Relaxed structures from a DFT study of randomly placed interstitial H atoms in Ir (Fm-3m); 2.9 per 100 lattice sites

They can include metastable forms, forms that only their symmetry keeps from distorting, and reference structures, such as a clean host or a free molecule. Many lattices were held, and may come from another functional. Learned potentials proposed many of the starting structures, and made any amorphous part.

A periodic cell (6 H and 208 Ir atoms), relaxed in PBEsol with the lattice free:
214
Lattice="3.8477 -9.6015 9.5991 3.8406 -7.6897 -11.5244 13.4389 5.7561 0.0065" pbc="T T T"
Ir 5.762 -7.69 -9.603
Ir 7.682 -5.771 -9.6
Ir 11.523 -5.82 -9.602
H 11.501 -3.87 -9.607
Ir 13.485 -3.852 -9.602
Ir 17.281 -3.855 -9.601
Ir 9.553 -3.848 -9.599
Ir 15.362 -1.93 -9.601
Ir 5.761 -9.601 -7.693
Ir 9.611 -9.604 -7.688
Ir 3.843 -7.683 -7.685
Ir 7.685 -7.686 -7.685
Ir 11.525 -7.693 -7.679
Ir 5.761 -5.764 -7.68
Ir 9.597 -5.775 -7.675
Ir 13.447 -5.779 -7.674
Ir 17.281 -5.777 -7.685
Ir 15.36 -3.851 -7.681
Ir 7.679 -3.847 -7.676
Ir 13.445 -1.928 -7.675
Ir 15.363 -0.012 -7.681
Ir 11.52 -3.851 -7.635
H 7.652 -11.569 -5.79
Ir 5.721 -11.535 -5.77
Ir 9.652 -11.525 -5.767
Ir 7.69 -9.562 -5.765
Ir 11.53 -9.607 -5.763
Ir 5.769 -7.678 -5.77
Ir 9.61 -7.686 -5.76
Ir 13.443 -7.693 -5.76
Ir 17.277 -7.7 -5.764
Ir 3.845 -5.763 -5.767
Ir 7.683 -5.763 -5.761
Ir 11.522 -5.775 -5.757
Ir 15.355 -5.778 -5.766
Ir 13.441 -3.852 -5.761
Ir 5.764 -3.843 -5.762
Ir 9.597 -3.85 -5.757
Ir 17.282 -3.849 -5.806
Ir 7.68 -1.928 -5.759
Ir 11.511 -1.932 -5.762
Ir 15.361 -1.929 -5.769
Ir 13.437 -0.007 -5.801
Ir 9.615 -13.411 -3.836
Ir 7.689 -11.528 -3.799
Ir 11.531 -11.528 -3.84
Ir 15.364 -11.53 -3.844
Ir 5.806 -9.599 -3.839
Ir 9.615 -9.599 -3.835
Ir 13.446 -9.61 -3.843
Ir 17.28 -9.616 -3.842
Ir 7.689 -7.68 -3.841
Ir 11.527 -7.689 -3.838
Ir 15.359 -7.694 -3.84
Ir 19.199 -7.7 -3.832
Ir 3.845 -7.64 -3.844
Ir 5.769 -5.761 -3.842
Ir 9.604 -5.767 -3.837
Ir 13.441 -5.776 -3.837
Ir 17.279 -5.819 -3.838
Ir 11.515 -3.85 -3.836
Ir 15.318 -3.852 -3.836
H 17.277 -3.856 -3.841
Ir 3.846 -3.84 -3.84
Ir 7.682 -3.846 -3.84
Ir 13.437 -1.971 -3.835
Ir 5.766 -1.926 -3.841
Ir 9.598 -1.929 -3.836
Ir 7.683 -0.007 -3.84
Ir 11.472 -0.006 -3.835
H 13.429 -0.025 -3.843
Ir 15.402 -0.004 -3.836
Ir 13.438 1.956 -3.833
Ir 15.368 -13.453 -1.969
Ir 9.608 -15.37 -1.877
Ir 7.682 -13.447 -1.915
Ir 11.532 -13.443 -1.92
Ir 5.768 -11.536 -1.917
Ir 9.611 -11.524 -1.916
Ir 13.442 -11.524 -1.927
Ir 17.289 -11.529 -1.927
Ir 7.692 -9.6 -1.918
Ir 11.527 -9.606 -1.918
Ir 15.364 -9.611 -1.924
Ir 19.204 -9.617 -1.916
Ir 5.773 -7.674 -1.917
Ir 9.609 -7.684 -1.918
Ir 13.443 -7.69 -1.919
Ir 17.282 -7.695 -1.917
Ir 3.846 -5.76 -1.917
Ir 7.688 -5.762 -1.921
Ir 11.522 -5.771 -1.917
Ir 15.356 -5.778 -1.913
Ir 13.439 -3.853 -1.911
Ir 1.927 -3.839 -1.913
Ir 5.765 -3.841 -1.92
Ir 9.603 -3.849 -1.918
Ir 17.281 -3.85 -1.873
Ir 3.849 -1.925 -1.919
Ir 7.682 -1.927 -1.92
Ir 11.513 -1.933 -1.909
Ir 15.361 -1.929 -1.903
Ir 5.765 -0.009 -1.921
Ir 9.598 -0.008 -1.915
Ir 13.439 -0.006 -1.868
Ir 11.514 1.921 -1.911
Ir 13.436 3.833 -1.909
Ir 7.686 -15.37 -0.002
Ir 9.606 -13.446 0.002
Ir 7.695 -11.53 -0.003
Ir 11.527 -11.524 0.001
Ir 15.367 -11.488 0
Ir 5.77 -9.604 -0.044
Ir 9.61 -9.604 -0.002
Ir 13.444 -9.607 0
Ir 17.288 -9.612 -0.004
Ir 3.839 -7.674 -0.006
Ir 7.693 -7.676 -0.005
Ir 11.528 -7.688 0.001
Ir 15.363 -7.689 0
Ir 19.205 -7.696 0
Ir 5.766 -5.758 -0.006
Ir 9.605 -5.763 0.001
Ir 13.44 -5.771 0.004
Ir 17.279 -5.78 -0.002
Ir 15.357 -3.851 0.004
Ir 3.844 -3.842 -0.003
Ir 7.685 -3.842 -0.001
Ir 11.522 -3.85 0.003
Ir 1.921 -1.923 0.004
Ir 5.765 -1.923 -0.003
Ir 9.603 -1.929 0.002
Ir 13.438 -1.932 0.007
Ir 3.847 -0.009 0.006
Ir 7.684 -0.008 -0.001
Ir 11.519 -0.007 0.007
Ir 15.362 -0.008 0.009
Ir 5.757 1.911 -0.002
Ir 9.605 1.909 -0.004
Ir 13.442 1.915 0.008
Ir 11.52 3.836 0.003
Ir 13.435 5.75 0.012
Ir 7.691 -13.448 1.918
Ir 5.769 -11.572 1.916
Ir 9.608 -11.528 1.921
Ir 13.441 -11.525 1.925
H 5.745 -9.623 1.913
Ir 7.733 -9.604 1.919
Ir 11.528 -9.608 1.921
Ir 15.363 -9.607 1.922
Ir 9.609 -7.682 1.92
Ir 13.444 -7.688 1.921
Ir 17.282 -7.688 1.92
Ir 5.767 -7.637 1.916
Ir 3.839 -5.763 1.915
Ir 7.691 -5.758 1.919
Ir 11.525 -5.767 1.921
Ir 15.359 -5.772 1.924
Ir 1.92 -3.843 1.916
Ir 5.767 -3.838 1.916
Ir 9.605 -3.844 1.922
Ir 13.44 -3.849 1.924
Ir 17.235 -3.849 1.926
Ir 3.843 -1.917 1.918
Ir 7.685 -1.925 1.919
Ir 11.522 -1.927 1.924
Ir 15.359 -1.927 1.926
Ir 5.76 -0.002 1.921
Ir 9.605 -0.007 1.923
Ir 13.44 -0.007 1.927
Ir 11.52 1.914 1.924
Ir 5.772 -13.441 3.834
Ir 7.697 -11.531 3.844
Ir 9.613 -9.605 3.843
Ir 13.444 -9.607 3.839
Ir 3.835 -7.679 3.839
Ir 7.698 -7.678 3.842
Ir 11.528 -7.686 3.84
Ir 15.358 -7.682 3.837
Ir 5.771 -5.761 3.833
Ir 9.61 -5.763 3.839
Ir 13.441 -5.768 3.843
Ir 17.278 -5.774 3.846
Ir 3.845 -3.836 3.79
Ir 7.688 -3.839 3.838
Ir 11.522 -3.845 3.842
Ir 15.357 -3.849 3.845
Ir 9.606 -1.923 3.842
Ir 13.437 -1.928 3.845
Ir 11.52 -0.006 3.841
Ir 15.352 -0.014 3.837
Ir 5.769 -9.607 3.879
Ir 5.77 -7.681 5.717
Ir 5.773 -11.528 5.758
Ir 7.698 -9.61 5.756
Ir 9.612 -7.684 5.756
Ir 13.444 -7.684 5.761
Ir 3.84 -5.804 5.754
Ir 7.696 -5.758 5.755
Ir 11.525 -5.765 5.757
Ir 15.358 -5.765 5.765
Ir 17.276 -3.855 5.761
Ir 9.606 -3.842 5.76
Ir 13.44 -3.847 5.761
Ir 11.521 -1.925 5.762
Ir 15.355 -1.932 5.762
Ir 5.771 -9.651 7.683
Ir 3.798 -7.685 7.684
H 5.762 -7.692 7.687
Ir 7.736 -7.684 7.678
Ir 11.528 -7.69 7.678
Ir 9.607 -5.761 7.677
Ir 13.447 -5.765 7.68
Ir 15.362 -3.85 7.684

A periodic cell (6 H and 208 Ir atoms), relaxed in PBEsol with the lattice free:
214
Lattice="3.8395 -7.6846 -11.5273 -11.5252 3.8397 -7.6854 7.6853 11.5279 -3.841" pbc="T T T"
H -1.928 5.752 -21.155
Ir -1.917 3.792 -21.129
Ir 0.049 5.762 -21.13
Ir -5.755 -1.923 -19.209
Ir -3.84 -0.004 -19.21
Ir -1.921 1.916 -19.207
Ir -3.847 3.832 -19.201
Ir 0.004 3.836 -19.204
Ir -1.92 5.763 -19.164
Ir 1.922 5.762 -19.208
Ir 0.009 7.691 -19.203
Ir -5.758 -3.842 -17.29
Ir -7.671 -1.92 -17.289
Ir -3.839 -1.925 -17.29
Ir -5.759 -0.001 -17.291
Ir -1.922 -0.002 -17.293
Ir -3.841 1.918 -17.29
Ir -0.002 1.919 -17.294
Ir 3.834 1.925 -17.294
Ir -1.923 3.839 -17.289
Ir 1.917 3.841 -17.292
Ir 5.753 3.839 -17.295
Ir -3.844 5.762 -17.286
Ir -0.001 5.764 -17.287
Ir 3.833 5.763 -17.293
Ir -1.92 7.689 -17.285
Ir 1.918 7.684 -17.291
Ir 0 9.609 -17.29
Ir -3.845 -3.843 -15.372
Ir -0.009 -3.836 -15.378
Ir -5.762 -1.921 -15.371
Ir -1.922 -1.923 -15.373
Ir 1.915 -1.918 -15.375
Ir -7.679 0.002 -15.37
Ir -3.843 -0.002 -15.375
Ir -0.004 -0.001 -15.374
Ir 3.836 0 -15.371
Ir -5.763 1.919 -15.372
Ir -1.926 1.92 -15.374
Ir 1.918 1.92 -15.374
Ir 5.751 1.924 -15.37
Ir -3.844 3.84 -15.37
Ir -0.005 3.844 -15.372
Ir 3.829 3.837 -15.378
Ir 7.677 3.84 -15.372
Ir -5.759 5.758 -15.369
Ir -1.923 5.764 -15.367
Ir 1.913 5.762 -15.374
Ir 5.757 5.765 -15.412
Ir -3.841 7.681 -15.365
Ir -0.005 7.684 -15.367
Ir 3.832 7.687 -15.378
Ir -1.92 9.605 -15.367
Ir 1.912 9.601 -15.376
Ir -0.048 -5.759 -13.454
H 1.908 -5.776 -13.461
Ir -1.928 -3.839 -13.453
Ir 1.92 -3.795 -13.45
Ir -3.846 -1.927 -13.453
Ir -0.005 -1.92 -13.454
Ir -5.769 -0.002 -13.453
Ir -1.926 -0.009 -13.458
Ir 1.925 -0.004 -13.455
Ir -7.684 1.92 -13.451
Ir -3.847 1.923 -13.456
Ir -0.001 1.921 -13.498
Ir 3.835 1.917 -13.452
Ir -1.929 3.848 -13.457
Ir 1.922 3.843 -13.454
Ir -0.004 5.764 -13.451
Ir 3.842 -1.919 -13.448
Ir -9.602 0 -13.446
Ir 5.756 -0.006 -13.446
Ir 7.639 1.921 -13.442
Ir -5.765 3.841 -13.449
Ir 5.759 3.798 -13.445
Ir 9.612 3.885 -13.441
H 5.739 5.743 -13.444
Ir -3.844 5.762 -13.447
Ir 3.793 5.761 -13.448
Ir 7.724 5.77 -13.443
Ir -5.759 7.677 -13.447
Ir -1.923 7.686 -13.449
Ir 1.913 7.686 -13.449
Ir 5.767 7.726 -13.446
Ir -3.838 9.598 -13.448
Ir -0.002 9.602 -13.447
Ir 3.837 9.559 -13.447
Ir -1.919 11.527 -13.448
Ir -3.847 -0.002 -11.577
Ir 1.926 -5.756 -11.487
Ir 0 -3.831 -11.528
Ir 3.851 -3.833 -11.522
Ir -1.921 -1.927 -11.537
Ir 1.927 -1.919 -11.525
Ir 5.763 -1.921 -11.525
Ir -7.688 -0.001 -11.53
Ir 0.003 -0.044 -11.528
Ir 3.844 -0.005 -11.525
Ir -9.603 1.92 -11.528
Ir -5.772 1.926 -11.535
Ir -1.965 1.928 -11.534
H -0.024 1.919 -11.538
Ir 1.967 1.92 -11.525
Ir 5.762 1.918 -11.518
Ir -7.682 3.841 -11.526
Ir -3.844 3.848 -11.531
Ir 3.837 3.839 -11.519
Ir 7.685 3.844 -11.51
Ir 0 3.889 -11.526
Ir -5.761 5.76 -11.525
Ir -1.924 5.768 -11.528
Ir 1.92 5.763 -11.523
Ir 5.766 5.763 -11.478
Ir 9.609 5.77 -11.516
Ir -3.841 7.681 -11.529
Ir -0.002 7.686 -11.527
Ir 3.837 7.688 -11.519
Ir 7.693 7.695 -11.517
Ir -5.756 9.594 -11.523
Ir -1.919 9.603 -11.528
Ir 1.914 9.6 -11.521
Ir -3.831 11.517 -11.529
Ir 0 11.526 -11.524
Ir -1.915 13.447 -11.529
Ir 1.926 -3.832 -9.604
Ir 0.007 -1.922 -9.6
Ir 3.845 -1.92 -9.605
Ir -5.811 0 -9.607
H -3.84 -0.022 -9.607
Ir -1.88 -0.003 -9.598
Ir 1.932 -0.004 -9.597
Ir 5.765 0 -9.604
Ir -7.686 1.924 -9.607
Ir 0.006 1.925 -9.557
Ir 3.847 1.919 -9.6
Ir -3.845 1.968 -9.604
Ir -9.598 3.838 -9.605
Ir -5.767 3.844 -9.605
Ir 1.928 3.845 -9.598
Ir 5.764 3.838 -9.6
Ir -1.924 3.853 -9.6
Ir -7.678 5.762 -9.605
Ir -3.842 5.768 -9.606
Ir -0.001 5.767 -9.604
Ir 3.842 5.76 -9.604
Ir 7.69 5.767 -9.599
Ir -5.761 7.679 -9.604
Ir -1.922 7.686 -9.607
Ir 1.919 7.683 -9.606
Ir 5.769 7.686 -9.603
Ir -7.685 9.596 -9.601
Ir -3.836 9.601 -9.606
Ir -0.001 9.605 -9.608
Ir 3.843 9.604 -9.607
Ir -1.917 11.522 -9.607
Ir 1.916 11.527 -9.606
Ir 0.001 13.445 -9.604
Ir -1.913 -1.925 -7.675
Ir 1.927 -1.92 -7.681
Ir 0.006 -0.001 -7.677
Ir 3.845 0 -7.682
Ir -5.769 1.926 -7.681
Ir -1.918 1.929 -7.678
Ir 1.926 1.921 -7.678
Ir -11.506 3.842 -7.685
Ir -7.679 3.84 -7.683
Ir -3.844 3.846 -7.684
Ir 0 3.847 -7.682
Ir 3.844 3.836 -7.682
Ir -5.761 5.763 -7.684
Ir -1.923 5.767 -7.685
Ir 1.915 5.757 -7.689
Ir 5.769 5.755 -7.686
Ir -3.841 7.683 -7.686
Ir -0.003 7.686 -7.691
Ir 3.842 7.683 -7.73
Ir 7.69 7.684 -7.686
Ir -1.922 9.606 -7.688
Ir 1.914 9.61 -7.693
Ir 5.772 9.609 -7.694
Ir -0.001 11.524 -7.686
Ir 3.836 11.524 -7.696
Ir -3.844 0.001 -7.639
Ir 0.005 -1.92 -5.761
Ir -1.918 -0.002 -5.764
Ir 1.925 0 -5.76
Ir -3.846 1.924 -5.765
Ir 0.006 1.922 -5.761
Ir 3.843 1.917 -5.759
Ir -5.763 3.842 -5.764
Ir -1.924 3.849 -5.765
Ir 1.919 3.84 -5.761
Ir 3.842 5.71 -5.762
Ir -3.844 5.765 -5.767
Ir -0.006 5.761 -5.764
Ir -1.924 7.686 -5.768
Ir 1.869 7.684 -5.766
H 3.81 7.654 -5.758
Ir 5.809 7.678 -5.766
Ir 3.837 9.648 -5.769
Ir 7.695 9.608 -5.765
Ir 5.771 11.488 -5.766
Ir -1.92 1.926 -3.89
Ir 5.773 9.609 -3.882
Ir 0.009 -0.003 -3.849
Ir -5.769 1.922 -3.848
Ir 1.925 1.92 -3.842
Ir 0.004 3.849 -3.848
Ir 3.842 3.838 -3.836
Ir 1.912 5.756 -3.835
Ir 3.836 7.675 -3.8
Ir 0.048 1.925 -1.921
Ir 1.925 3.845 -1.918

A periodic cell (6 H and 208 Ir atoms), relaxed in PBEsol with the lattice free:
214
Lattice="0.0011 11.5216 -7.6814 -0.0008 -7.6803 -11.5209 -15.3733 -0.0015 -0.0001" pbc="T T T"
Ir -11.527 1.917 -17.281
Ir -7.686 1.917 -17.278
Ir -3.845 1.916 -17.282
Ir 0.001 1.915 -17.284
Ir -13.442 3.83 -17.292
Ir -9.606 3.837 -17.285
Ir -5.769 3.837 -17.287
Ir -1.928 3.831 -17.292
Ir -11.528 -0.001 -15.36
Ir -7.687 -0.004 -15.361
Ir -3.845 -0.005 -15.363
Ir 0.001 -0.004 -15.362
Ir -13.445 1.914 -15.362
Ir -9.608 1.917 -15.36
Ir -5.768 1.915 -15.361
Ir -1.923 1.913 -15.367
Ir -15.364 3.787 -15.368
Ir -11.523 3.832 -15.363
Ir -7.693 3.838 -15.367
Ir -3.851 3.828 -15.374
Ir -13.399 5.755 -15.366
Ir -9.605 5.758 -15.366
Ir -5.773 5.761 -15.371
Ir -1.968 5.758 -15.418
H -0.029 5.788 -15.349
Ir -5.771 3.837 -13.491
Ir -7.703 5.76 -13.453
Ir -3.884 5.759 -13.45
H -1.951 5.776 -13.493
Ir -13.449 -3.841 -13.446
Ir -9.608 -3.843 -13.444
Ir -5.767 -3.841 -13.444
Ir -1.924 -3.837 -13.446
Ir -11.524 -1.923 -13.444
Ir -7.688 -1.926 -13.444
Ir -3.844 -1.923 -13.444
Ir -0.003 -1.919 -13.445
Ir -13.45 -0.001 -13.442
Ir -9.608 -0.006 -13.442
Ir -5.765 -0.007 -13.448
Ir -1.921 -0.006 -13.444
Ir -15.367 1.913 -13.441
Ir -11.528 1.916 -13.441
Ir -7.695 1.91 -13.448
Ir -3.84 1.907 -13.45
Ir -13.438 3.825 -13.436
Ir -9.611 3.836 -13.444
Ir -1.92 3.785 -13.438
Ir -15.322 5.752 -13.397
Ir -11.523 5.756 -13.439
Ir -13.45 -1.922 -11.571
Ir -13.448 -5.765 -11.529
Ir -9.607 -5.764 -11.525
Ir -5.768 -5.761 -11.525
Ir -1.927 -5.759 -11.527
Ir -11.522 -3.851 -11.532
Ir -7.686 -3.844 -11.526
Ir -3.849 -3.84 -11.528
Ir -0.004 -3.843 -11.536
Ir -9.605 -1.924 -11.527
Ir -5.767 -1.924 -11.527
Ir -1.926 -1.92 -11.528
Ir -11.524 0.002 -11.527
Ir -7.689 -0.006 -11.524
Ir -3.842 -0.006 -11.524
Ir -0.004 0.003 -11.527
Ir -13.449 1.914 -11.521
Ir -9.61 1.914 -11.521
Ir -5.765 1.86 -11.524
Ir -1.919 1.913 -11.519
H -5.789 3.744 -11.51
Ir -15.361 3.827 -11.513
Ir -11.529 3.838 -11.518
Ir -7.739 3.839 -11.52
Ir -3.801 3.833 -11.513
Ir -13.436 5.756 -11.512
Ir -9.612 5.76 -11.519
Ir -5.768 5.761 -11.517
Ir -1.917 5.756 -11.472
Ir -15.359 7.639 -11.508
Ir -11.523 7.678 -11.516
Ir -7.737 7.682 -11.518
Ir -3.803 7.685 -11.51
H -5.771 7.756 -11.527
Ir 0.001 -5.764 -9.651
Ir -11.521 -5.766 -9.606
Ir -7.689 -5.762 -9.607
Ir -3.855 -5.76 -9.616
Ir -13.441 -3.885 -9.613
Ir -9.603 -3.845 -9.605
Ir -5.77 -3.839 -9.608
Ir -1.934 -3.833 -9.616
H -13.457 -1.94 -9.616
Ir -11.48 -1.92 -9.602
Ir -7.684 -1.921 -9.607
Ir -3.849 -1.918 -9.606
Ir -0.049 -1.914 -9.608
Ir -13.449 0.045 -9.601
Ir -9.605 0.001 -9.601
Ir -5.766 -0.002 -9.6
Ir -1.925 0.005 -9.603
Ir -11.527 1.922 -9.599
Ir -7.693 1.913 -9.595
Ir -3.837 1.912 -9.593
Ir 0 1.921 -9.598
Ir -13.447 3.838 -9.594
Ir -9.612 3.841 -9.595
Ir -5.765 3.845 -9.55
Ir -1.916 3.834 -9.591
Ir -15.364 5.756 -9.59
Ir -11.529 5.759 -9.596
Ir -7.698 5.762 -9.585
Ir -3.833 5.76 -9.583
Ir -13.44 7.675 -9.589
Ir -9.609 7.681 -9.593
Ir -1.922 7.678 -9.585
Ir -15.369 9.602 -9.551
Ir -11.525 9.601 -9.596
Ir -7.692 9.609 -9.59
Ir -3.839 9.61 -9.586
Ir -5.766 7.681 -9.546
Ir -15.371 -3.795 -7.683
Ir -11.515 -3.844 -7.678
Ir -7.692 -3.838 -7.687
Ir -3.855 -3.828 -7.694
Ir -9.603 -1.919 -7.68
Ir -5.769 -1.914 -7.685
Ir -1.932 -1.913 -7.684
Ir -11.52 0.008 -7.676
Ir -7.685 0.003 -7.682
Ir -3.848 0.005 -7.682
Ir -0.006 0.016 -7.676
Ir -13.45 1.925 -7.676
Ir -9.607 1.924 -7.68
Ir -5.766 1.92 -7.68
Ir -1.922 1.924 -7.679
Ir -15.371 3.841 -7.675
Ir -11.528 3.843 -7.678
Ir -7.69 3.841 -7.676
Ir -3.84 3.839 -7.674
Ir -13.449 5.759 -7.675
Ir -9.609 5.762 -7.673
Ir -5.765 5.759 -7.673
Ir -1.918 5.758 -7.672
Ir -15.371 7.675 -7.674
Ir -11.527 7.68 -7.677
Ir -7.69 7.682 -7.673
Ir -3.84 7.681 -7.671
Ir -13.445 9.597 -7.679
Ir -9.607 9.6 -7.678
Ir -5.765 9.603 -7.677
Ir -1.923 9.599 -7.677
Ir -13.44 -1.914 -7.638
Ir -13.431 -3.841 -5.757
Ir -9.607 -3.839 -5.763
Ir -5.774 -3.837 -5.81
Ir -1.93 -3.789 -5.761
Ir -15.37 -1.911 -5.8
Ir -11.52 -1.918 -5.761
Ir -7.693 -1.911 -5.768
Ir -3.847 -1.906 -5.77
Ir -13.443 0.013 -5.764
Ir -9.605 0.005 -5.762
Ir -5.768 0.006 -5.764
Ir -1.929 0.015 -5.763
Ir -11.526 1.926 -5.76
Ir -7.688 1.925 -5.76
Ir -3.844 1.925 -5.759
Ir 0.001 1.927 -5.76
Ir -13.449 3.844 -5.758
Ir -9.608 3.842 -5.759
Ir -5.765 3.839 -5.758
Ir -1.921 3.843 -5.758
Ir -11.527 5.761 -5.758
Ir -7.687 5.76 -5.756
Ir -3.843 5.759 -5.757
Ir 0.002 5.761 -5.758
Ir -13.448 7.677 -5.757
Ir -9.607 7.681 -5.757
Ir -5.765 7.679 -5.756
Ir -1.922 7.677 -5.757
H -15.371 -1.947 -3.83
Ir -13.4 -1.916 -3.836
Ir -9.607 -1.915 -3.84
Ir -5.77 -1.862 -3.835
Ir -1.966 -1.908 -3.833
Ir -15.37 0.049 -3.839
Ir -11.525 0.006 -3.84
Ir -7.691 0.005 -3.841
Ir -3.844 0.011 -3.839
Ir -13.446 1.927 -3.841
Ir -9.607 1.922 -3.844
Ir -5.767 1.924 -3.841
Ir -1.924 1.927 -3.84
Ir -15.371 3.844 -3.84
Ir -11.529 3.843 -3.841
Ir -7.686 3.841 -3.841
Ir -3.844 3.841 -3.841
Ir -13.449 5.762 -3.842
Ir -9.606 5.759 -3.84
Ir -5.766 5.758 -3.842
Ir -1.921 5.76 -3.841
Ir -13.444 0.005 -1.917
Ir -9.607 0.001 -1.921
Ir -5.768 0.006 -1.914
Ir -1.926 0.009 -1.915
Ir -11.526 1.919 -1.926
Ir -7.689 1.922 -1.925
Ir -3.844 1.924 -1.922
Ir 0.001 1.924 -1.922
Ir -11.526 -0.004 -0.003
Ir -7.687 0 0.001
Ir -3.847 0 -0.001
Ir 0.001 -0.003 -0.004
